Relaxed surfaces of InRbAs4 (C2)

Miller indices refer to the conventional cell with roughly a = 10.7 Å, b = 4.8 Å, c = 7.2 Å, beta = 105.0°. A slab's termination, or an adsorbate's site, needn't be the most stable one. Unless it was free, the lattice is the bulk crystal's, which may come from another functional.

A (001) slab (16 As, 4 In and 4 Rb atoms), relaxed in r2SCAN+rVV10 with the first 10 atoms held:
24
Lattice="5.9042 0 0 -2.0626 8.716 0 0 0 30.2195" pbc="T T F"
As -0.359 3.34 12.587
As 1.561 7.698 12.587
As 2.243 0.939 12.681
As 4.163 5.297 12.681
Rb 5.177 0.938 15.11
Rb 1.193 5.296 15.11
As 3.173 3.131 17.538
As -0.81 7.489 17.538
As 0.797 2.831 17.632
As 2.718 7.189 17.632
Rb 1.088 0.115 8.249
As 5.089 2.259 10.39
As 1.089 6.658 10.372
As 2.719 2.006 10.468
As -1.291 6.33 10.462
In 1.914 4.341 11.483
In 3.83 8.664 11.594
In -0.035 5.152 18.637
In 4.001 0.829 18.75
As -0.331 8.583 19.74
As 0.338 1.805 19.849
As 3.622 4.14 19.769
As 2.237 6.099 19.83
Rb -0.692 6.133 21.963

A (001) slab (16 As, 4 In and 4 Rb atoms), relaxed in r2SCAN+rVV10 with the first 10 atoms held:
24
Lattice="4.7625 0 0 0 10.8053 0 0 0 30.2195" pbc="T T F"
As 4.232 3.727 12.587
As 1.851 9.129 12.587
As 2.999 1.673 12.681
As 0.618 7.076 12.681
Rb 1.816 4.358 15.11
Rb 4.197 9.761 15.11
As 0.618 1.641 17.538
As 2.999 7.044 17.538
As 4.232 4.99 17.632
As 1.851 10.393 17.632
Rb 4.189 1.003 8.286
As 0.615 3.737 10.388
As 4.272 7.081 10.431
As 3.012 9.124 10.376
As 1.809 1.672 10.506
In 2.43 5.446 11.465
In 0.017 10.769 11.596
In 2.398 3.351 18.623
In 0.049 8.674 18.755
As 4.19 1.642 19.714
As 0.631 4.996 19.843
As 1.891 7.039 19.788
As 2.996 10.382 19.832
Rb 1.808 2.311 21.933

A (001) slab (8 As, 2 In and 2 Rb atoms), relaxed in r2SCAN+rVV10 with the first 4 atoms held:
12
Lattice="4.7625 0 0 -2.3813 5.4027 0 0 0 27.7912" pbc="T T F"
Rb 1.816 4.358 12.681
As 0.618 1.641 15.11
As -0.53 4.99 15.204
In 2.415 3.314 16.261
As 1.857 1.517 8.19
As 0.567 3.547 8.156
In 2.381 5.267 9.132
As -0.582 3.566 10.336
As 2.963 1.497 10.419
As -0.529 1.635 17.334
As 0.611 4.982 17.434
Rb 1.828 2.293 19.726

A (11-2) slab (20 As, 5 In and 5 Rb atoms), relaxed in r2SCAN+rVV10 with the first 9 atoms held:
30
Lattice="5.9042 0 0 0.1516 10.6422 0 0 0 29.1318" pbc="T T F"
As 5.686 7.913 12.268
In 2.049 6.471 12.386
As 2.384 9.753 13.814
As 5.226 7.205 14.61
As 2.85 7.49 14.742
Rb 3.246 3.969 14.95
As 3.614 0.495 15.2
In 6.032 9.695 15.318
As 0.312 2.335 16.746
As 0.208 3.044 8.079
As 0.813 0.799 8.685
Rb 1.371 7.997 9.051
As 1.657 4.52 9.292
In 3.856 3.059 9.604
As 2.831 0.567 9.664
As 4.292 6.537 10.876
As 1.211 3.982 11.692
As 4.743 4.291 11.836
Rb 5.485 0.792 12.129
As 3.306 10.435 17.544
As 0.777 0.067 17.679
Rb 1.032 7.123 17.865
As 1.728 3.678 18.157
In 4.012 2.283 18.313
As 4.484 5.448 20.035
As 1.298 2.771 20.445
As 4.843 3.076 20.75
Rb 5.125 10.193 20.797
In 2.023 5.288 21.025
As 5.952 6.845 21.367

A (111) slab (20 As, 5 In and 5 Rb atoms), relaxed in r2SCAN+rVV10 with the first 12 atoms held:
30
Lattice="5.9042 0 0 0.0098 8.849 0 0 0 31.5319" pbc="T T F"
As 5.084 0.413 12.556
As 2.708 0.313 12.855
Rb 1.193 6.009 12.904
As 5.545 2.819 13.004
As 2.243 1.484 15.002
In 5.901 8.831 15.11
As 3.173 6.701 16.082
Rb 5.177 3.448 16.43
As 0.797 6.601 16.381
As 3.624 0.257 16.53
As 0.332 7.771 18.528
In 3.98 6.27 18.636
As 5.897 6.624 7.88
In 3.936 5.1 8.443
As 1.051 2.914 9.011
Rb 2.868 8.623 9.042
As 4.596 2.739 9.387
As 1.42 5.353 9.353
As 4.135 4.015 11.492
In 1.882 2.522 11.554
As 1.242 4.176 19.697
Rb 3.154 0.965 19.791
As 4.774 4.071 19.986
As 1.722 6.585 20.08
As 4.276 5.251 22.134
In 2.053 3.711 22.248
As 2.974 1.398 23.173
Rb 1.009 7.406 23.441
As 5.17 1.728 23.606
As 5.7 4.085 23.678

A (10-1) slab (40 As, 10 In and 10 Rb atoms), relaxed in r2SCAN+rVV10 with the first 28 atoms held:
60
Lattice="9.525 0 0 0 11.2804 0 0 0 33.0455" pbc="T T F"
As 1.851 3.555 12.927
As 6.613 3.555 12.927
As 4.232 6.481 13.26
As 8.995 6.481 13.26
As 2.999 4.955 14.636
As 7.761 4.955 14.636
In 0.033 2.931 14.808
In 4.796 2.931 14.808
Rb 1.816 8.571 14.808
Rb 6.579 8.571 14.808
As 2.999 0.906 14.98
As 7.761 0.906 14.98
As 4.232 10.66 16.356
As 8.995 10.66 16.356
As 1.851 2.306 16.689
As 6.613 2.306 16.689
As 0.618 0.78 18.065
As 5.38 0.78 18.065
Rb 4.197 4.396 18.237
Rb 8.96 4.396 18.237
In 2.415 10.036 18.237
In 7.177 10.036 18.237
As 0.618 8.012 18.41
As 5.38 8.012 18.41
As 1.851 6.485 19.785
As 6.613 6.485 19.785
As 4.232 9.412 20.118
As 8.995 9.412 20.118
In 0.731 9.82 7.267
Rb 6.62 5.956 7.907
As 7.571 9.368 8.144
As 3.859 9.891 8.48
As 8.91 7.896 9.494
As 4.285 7.756 9.61
As 6.052 10.631 9.609
As 1.899 10.845 9.703
As 0.757 9.264 11.133
Rb 8.842 1.256 11.338
In 2.367 7.091 11.325
In 7.202 7.145 11.427
As 5.345 9.081 11.395
Rb 4.125 1.328 11.573
As 0.594 5.077 11.551
As 5.397 5.094 11.552
Rb 1.744 0.357 21.473
As 3.016 7.873 21.494
As 7.739 7.889 21.495
In 4.82 5.822 21.619
Rb 6.461 0.44 21.695
As 2.963 3.886 21.65
In 9.511 5.876 21.721
As 7.902 3.704 21.912
As 9.043 2.123 23.341
As 3.67 2.336 23.436
As 1.904 5.211 23.436
As 6.529 5.071 23.552
As 1.477 3.077 24.565
As 5.19 3.598 24.901
Rb 4.239 7.01 25.143
In 7.875 3.147 25.778
